Relaxed structures from a DFT study of the hcp Ru(0001) / 7 atomic planes of bcc Mo(110) / hcp Ru(0001) junction

They can include metastable forms and reference structures, such as a clean host or a free molecule. Learned potentials proposed many of the starting structures, and made any amorphous part.

One of the parted halves (Mo98Ru75), relaxed in r2SCAN with the first 30 atoms held:
173
Lattice="8.1371 0 0 1.4067 11.8082 0 0 0 49" pbc="T T F"
Ru 2.72 1.573 6.5
Ru 5.432 1.573 6.5
Ru 8.145 1.573 6.5
Ru 1.374 3.935 6.5
Ru 4.086 3.935 6.5
Ru 6.799 3.935 6.5
Ru 2.74 6.297 6.5
Ru 5.452 6.297 6.5
Ru 8.165 6.297 6.5
Ru 1.394 8.658 6.5
Ru 4.106 8.658 6.5
Ru 6.819 8.658 6.5
Ru 2.76 11.02 6.5
Ru 5.473 11.02 6.5
Ru 8.185 11.02 6.5
Ru 2.712 0.001 8.624
Ru 5.424 0.001 8.624
Ru 8.136 0.001 8.624
Ru 1.366 2.363 8.624
Ru 4.078 2.363 8.624
Ru 6.79 2.363 8.624
Ru 2.732 4.724 8.624
Ru 5.444 4.724 8.624
Ru 8.157 4.724 8.624
Ru 1.386 7.086 8.624
Ru 4.098 7.086 8.624
Ru 6.81 7.086 8.624
Ru 2.752 9.448 8.624
Ru 5.464 9.448 8.624
Ru 8.177 9.448 8.624
Ru 1.359 3.928 10.744
Ru 4.08 3.934 10.742
Ru 2.727 6.292 10.737
Ru 5.442 6.297 10.734
Ru 8.148 6.284 10.732
Ru 1.397 8.658 10.735
Ru 4.115 8.663 10.748
Ru 6.831 8.671 10.741
Ru 2.769 11.026 10.749
Ru 2.722 1.575 10.75
Ru 5.434 1.57 10.766
Ru 8.144 1.576 10.754
Ru 6.782 3.924 10.756
Ru 5.485 11.027 10.764
Ru 8.199 11.033 10.753
Ru 2.694 4.716 12.84
Ru 1.35 7.059 12.844
Ru 4.072 7.075 12.823
Ru 6.792 7.097 12.838
Ru 2.772 9.442 12.849
Ru 0.024 0.019 12.886
Ru 2.731 0.01 12.876
Ru 6.782 2.341 12.909
Ru 1.353 2.368 12.877
Ru 4.073 2.378 12.89
Ru 5.413 4.743 12.869
Ru 8.118 4.692 12.865
Ru 5.495 9.444 12.852
Ru 8.22 9.471 12.863
Ru 6.86 11.799 12.893
Ru 8.054 6.224 14.937
Ru 5.406 6.392 14.944
Ru 1.479 8.582 14.936
Ru 5.387 1.501 15.042
Ru 2.754 1.572 15
Ru 1.33 3.938 15.032
Ru 6.675 3.892 15.022
Ru 4.041 3.995 14.976
Ru 2.653 6.276 14.973
Ru 4.15 8.685 14.969
Ru 6.904 8.693 14.96
Ru 2.853 10.96 14.986
Ru 5.486 10.962 15.026
Ru 8.177 1.57 15.066
Ru 8.292 11.007 15.052
Mo 3.342 7.451 17.206
Mo 3.666 0.702 17.309
Mo 6.703 1.552 17.269
Mo 1.577 2.352 17.276
Mo 4.615 3.171 17.3
Mo 7.725 4.102 17.273
Mo 2.54 4.86 17.251
Mo 5.504 5.649 17.287
Mo 8.604 6.66 17.277
Mo 6.208 8.219 17.267
Mo 1.114 9.204 17.289
Mo 4.141 10.022 17.292
Mo 7.099 10.803 17.275
Mo 1.998 11.68 17.29
Mo 2.162 0.278 19.549
Mo 5.184 1.099 19.543
Mo 8.199 1.969 19.537
Mo 3.081 2.8 19.547
Mo 6.104 3.626 19.537
Mo 0.975 4.492 19.527
Mo 3.969 5.327 19.519
Mo 6.977 6.17 19.509
Mo 1.84 7.023 19.516
Mo 4.817 7.852 19.516
Mo 7.816 8.707 19.513
Mo 2.682 9.551 19.525
Mo 5.683 10.38 19.533
Mo 8.69 11.254 19.538
Mo 3.683 0.689 21.781
Mo 6.692 1.536 21.789
Mo 1.561 2.379 21.783
Mo 4.571 3.219 21.777
Mo 7.581 4.07 21.779
Mo 2.449 4.909 21.772
Mo 5.454 5.746 21.766
Mo 8.458 6.599 21.767
Mo 3.326 7.438 21.763
Mo 6.329 8.274 21.77
Mo 1.196 9.127 21.766
Mo 4.204 9.967 21.772
Mo 7.207 10.807 21.782
Mo 2.079 11.656 21.781
Mo 2.176 0.266 24.029
Mo 5.183 1.11 24.03
Mo 8.192 1.955 24.029
Mo 3.062 2.799 24.029
Mo 6.069 3.642 24.027
Mo 0.939 4.487 24.023
Mo 3.945 5.33 24.023
Mo 6.951 6.172 24.022
Mo 1.82 7.015 24.02
Mo 4.827 7.857 24.019
Mo 7.834 8.7 24.022
Mo 2.701 9.543 24.024
Mo 5.707 10.386 24.024
Mo 8.714 11.231 24.027
Mo 3.68 0.687 26.282
Mo 6.687 1.532 26.282
Mo 1.557 2.377 26.281
Mo 4.563 3.22 26.282
Mo 7.569 4.063 26.28
Mo 2.439 4.908 26.279
Mo 5.446 5.75 26.279
Mo 8.452 6.593 26.279
Mo 3.322 7.436 26.279
Mo 6.329 8.278 26.278
Mo 1.198 9.122 26.279
Mo 4.205 9.964 26.279
Mo 7.211 10.808 26.281
Mo 2.08 11.653 26.281
Mo 2.175 0.266 28.54
Mo 5.182 1.109 28.54
Mo 8.189 1.953 28.54
Mo 3.058 2.796 28.54
Mo 6.065 3.64 28.539
Mo 0.935 4.484 28.54
Mo 3.941 5.327 28.539
Mo 6.948 6.17 28.538
Mo 1.818 7.014 28.539
Mo 4.823 7.856 28.539
Mo 7.83 8.7 28.539
Mo 2.699 9.544 28.539
Mo 5.706 10.386 28.54
Mo 8.712 11.23 28.54
Mo 3.678 0.687 30.696
Mo 6.685 1.531 30.695
Mo 1.554 2.374 30.696
Mo 4.56 3.218 30.696
Mo 7.567 4.062 30.695
Mo 2.436 4.905 30.695
Mo 5.443 5.747 30.696
Mo 8.45 6.592 30.696
Mo 3.32 7.435 30.694
Mo 6.327 8.277 30.696
Mo 1.197 9.122 30.695
Mo 4.204 9.965 30.695
Mo 7.21 10.808 30.695
Mo 2.079 11.652 30.696

One of the parted halves (Ru75), relaxed in r2SCAN with the first 30 atoms held:
75
Lattice="8.1371 0 0 1.4067 11.8082 0 0 0 49" pbc="T T F"
Ru 0.696 0.696 39.439
Ru 3.408 0.696 39.439
Ru 6.12 0.696 39.439
Ru 2.062 3.057 39.439
Ru 4.774 3.057 39.439
Ru 7.487 3.057 39.439
Ru 0.716 5.419 39.439
Ru 3.428 5.419 39.439
Ru 6.141 5.419 39.439
Ru 2.082 7.781 39.439
Ru 4.795 7.781 39.439
Ru 7.507 7.781 39.439
Ru 3.449 10.142 39.439
Ru 6.161 10.142 39.439
Ru 8.873 10.142 39.439
Ru 0.704 2.268 41.564
Ru 3.416 2.268 41.564
Ru 6.129 2.268 41.564
Ru 2.07 4.63 41.564
Ru 4.783 4.63 41.564
Ru 7.495 4.63 41.564
Ru 3.437 6.991 41.564
Ru 6.149 6.991 41.564
Ru 8.861 6.991 41.564
Ru 2.091 9.353 41.564
Ru 4.803 9.353 41.564
Ru 7.515 9.353 41.564
Ru 3.457 11.715 41.564
Ru 6.169 11.715 41.564
Ru 8.882 11.715 41.564
Ru 0.705 2.265 33.131
Ru 3.418 2.265 33.132
Ru 6.131 2.264 33.131
Ru 2.073 4.626 33.132
Ru 4.784 4.626 33.132
Ru 7.497 4.627 33.132
Ru 3.438 6.989 33.132
Ru 6.151 6.989 33.132
Ru 8.863 6.987 33.132
Ru 4.805 9.349 33.132
Ru 7.517 9.35 33.132
Ru 2.093 9.35 33.132
Ru 3.459 11.711 33.132
Ru 6.171 11.712 33.132
Ru 8.884 11.711 33.132
Ru 0.696 0.695 35.173
Ru 3.409 0.695 35.174
Ru 6.121 0.695 35.173
Ru 2.062 3.056 35.173
Ru 4.775 3.057 35.173
Ru 7.487 3.056 35.173
Ru 0.716 5.418 35.173
Ru 3.429 5.418 35.173
Ru 6.141 5.418 35.173
Ru 2.082 7.78 35.173
Ru 4.795 7.78 35.174
Ru 7.507 7.78 35.173
Ru 3.449 10.142 35.173
Ru 6.161 10.142 35.173
Ru 8.874 10.141 35.173
Ru 0.705 2.267 37.315
Ru 3.417 2.267 37.315
Ru 6.13 2.267 37.315
Ru 2.071 4.628 37.315
Ru 4.783 4.629 37.315
Ru 7.496 4.628 37.315
Ru 3.437 6.99 37.315
Ru 6.15 6.99 37.315
Ru 8.862 6.99 37.315
Ru 2.091 9.352 37.315
Ru 4.804 9.352 37.315
Ru 7.516 9.352 37.315
Ru 3.457 11.713 37.315
Ru 6.17 11.713 37.315
Ru 8.882 11.713 37.315
